Relaxed crystal structures

CuNiVO4 (Cmcm), relaxed in r2SCAN+U:
{"group": "Cmcm", "cell": {"a": 5.67, "b": 8.609, "c": 6.158}, "sites": [["Ni", "4a", 0, 0, 0], ["V", "4c", 0, 0.3536, 0.25], ["Cu", "4c", 0, 0.6583, 0.25], ["O", "8f", 0, 0.2372, 0.0277], ["O", "8g", 0.2535, 0.4766, 0.25]]}

CuNiAsO4 (Cmcm), relaxed in r2SCAN+U:
{"group": "Cmcm", "cell": {"a": 5.503, "b": 8.698, "c": 6.332}, "sites": [["Ni", "4a", 0, 0, 0], ["As", "4c", 0, 0.3466, 0.25], ["Cu", "4c", 0, 0.6864, 0.25], ["O", "8f", 0, 0.2336, 0.0339], ["O", "8g", 0.2428, 0.473, 0.25]]}

ZnNiTcO4 (C2221), relaxed in r2SCAN+U:
{"group": "C222_1", "cell": {"a": 8.375, "b": 8.642, "c": 8.328}, "sites": [["Zn", "4a", 0.2253, 0, 0], ["Zn", "4b", 0, 0.2389, 0.25], ["Ni", "8c", 0.1332, 0.121, 0.6222], ["Tc", "8c", 0.1099, 0.3745, 0.8632], ["O", "8c", 0.1096, 0.145, 0.8671], ["O", "8c", 0.1168, 0.3892, 0.1104], ["O", "8c", 0.1324, 0.3652, 0.624], ["O", "8c", 0.1511, 0.1146, 0.3765]]}

Cu2NiTcO4 (P-1), relaxed in r2SCAN+U:
{"group": "P-1", "cell": {"a": 6.031, "b": 6.103, "c": 5.107, "alpha": 93.11, "beta": 105.65, "gamma": 89.67}, "sites": [["Ni", "2i", 0.0041, 0.1116, 0.2586], ["Tc", "2i", -0.0023, 0.6138, 0.2221], ["Cu", "2i", 0.4993, 0.8567, 0.2393], ["Cu", "2i", 0.5146, 0.3666, 0.2649], ["O", "2i", 0.182, 0.856, 0.1405], ["O", "2i", 0.8161, 0.8584, 0.3408], ["O", "2i", 0.2013, 0.3611, 0.1592], ["O", "2i", 0.8285, 0.376, 0.3699]]}

Li5Ni2Co3O10 (P-1), relaxed in r2SCAN+U:
{"group": "P-1", "cell": {"a": 4.966, "b": 7.515, "c": 4.961, "alpha": 71.05, "beta": 80.68, "gamma": 70.58}, "sites": [["Co", "1a", 0, 0, 0], ["Co", "2i", 0.8003, 0.3993, 0.0001], ["Ni", "2i", 0.398, 0.2049, 0.0012], ["Li", "1h", 0.5, 0.5, 0.5], ["Li", "2i", 0.1013, 0.304, 0.5015], ["Li", "2i", 0.7049, 0.1026, 0.4981], ["O", "2i", 0.0342, 0.1518, 0.2239], ["O", "2i", 0.4569, 0.3623, 0.2237], ["O", "2i", 0.8616, 0.5503, 0.2199], ["O", "2i", 0.2312, 0.7567, 0.2251], ["O", "2i", 0.6667, 0.9576, 0.2176]]}

Li5Ni2Co3O10 (P-1), relaxed in r2SCAN:
{"group": "P-1", "cell": {"a": 4.96, "b": 7.431, "c": 4.933, "alpha": 71.37, "beta": 81.43, "gamma": 70.25}, "sites": [["Co", "1a", 0, 0, 0], ["Co", "2i", 0.8005, 0.399, 0], ["Ni", "2i", 0.4003, 0.2003, 0.0006], ["Li", "1h", 0.5, 0.5, 0.5], ["Li", "2i", 0.0944, 0.2978, 0.4997], ["Li", "2i", 0.7129, 0.1014, 0.5009], ["O", "2i", 0.0376, 0.1538, 0.2291], ["O", "2i", 0.4609, 0.356, 0.2161], ["O", "2i", 0.8573, 0.5595, 0.2132], ["O", "2i", 0.2365, 0.7515, 0.2303], ["O", "2i", 0.6604, 0.9594, 0.2105]]}

Li2NiCoO4 (P-1), relaxed in r2SCAN+U:
{"group": "P-1", "cell": {"a": 4.897, "b": 2.843, "c": 5.021, "alpha": 71.79, "beta": 79.67, "gamma": 88.17}, "sites": [["Ni", "1a", 0, 0, 0], ["Co", "1e", 0.5, 0.5, 0], ["Li", "2i", 0.2474, 0.7452, 0.4991], ["O", "2i", 0.1353, 0.4167, 0.2267], ["O", "2i", 0.6271, 0.8742, 0.2165]]}

CuNiVO4 (P4122), relaxed in r2SCAN+U:
{"group": "P4_122", "cell": {"a": 5.899, "c": 8.222}, "sites": [["Ni", "4a", 0, 0.2608, 0], ["V", "4b", 0.5, 0.2368, 0], ["Cu", "4c", 0.2465, 0.2465, 0.375], ["O", "8d", 0.963, 0.7344, 0.251], ["O", "8d", 0.5109, 0.267, 0.2293]]}

CuNiVO4 (Imma), relaxed in r2SCAN+U:
{"group": "Imma", "cell": {"a": 5.786, "b": 6.052, "c": 8.205}, "sites": [["Ni", "4a", 0, 0, 0], ["Cu", "4d", 0.25, 0.25, 0.75], ["V", "4e", 0, 0.25, 0.3754], ["O", "8h", 0, 0.0194, 0.2542], ["O", "8i", 0.246, 0.25, 0.9997]]}

CuNiVO4 (P4122), relaxed in r2SCAN+U:
{"group": "P4_122", "cell": {"a": 5.86, "c": 8.351}, "sites": [["Cu", "4a", 0, 0.2368, 0], ["Ni", "4b", 0.5, 0.2428, 0], ["V", "4c", 0.2589, 0.2589, 0.375], ["O", "8d", 0.0123, 0.7422, 0.24], ["O", "8d", 0.4993, 0.2567, 0.2472]]}
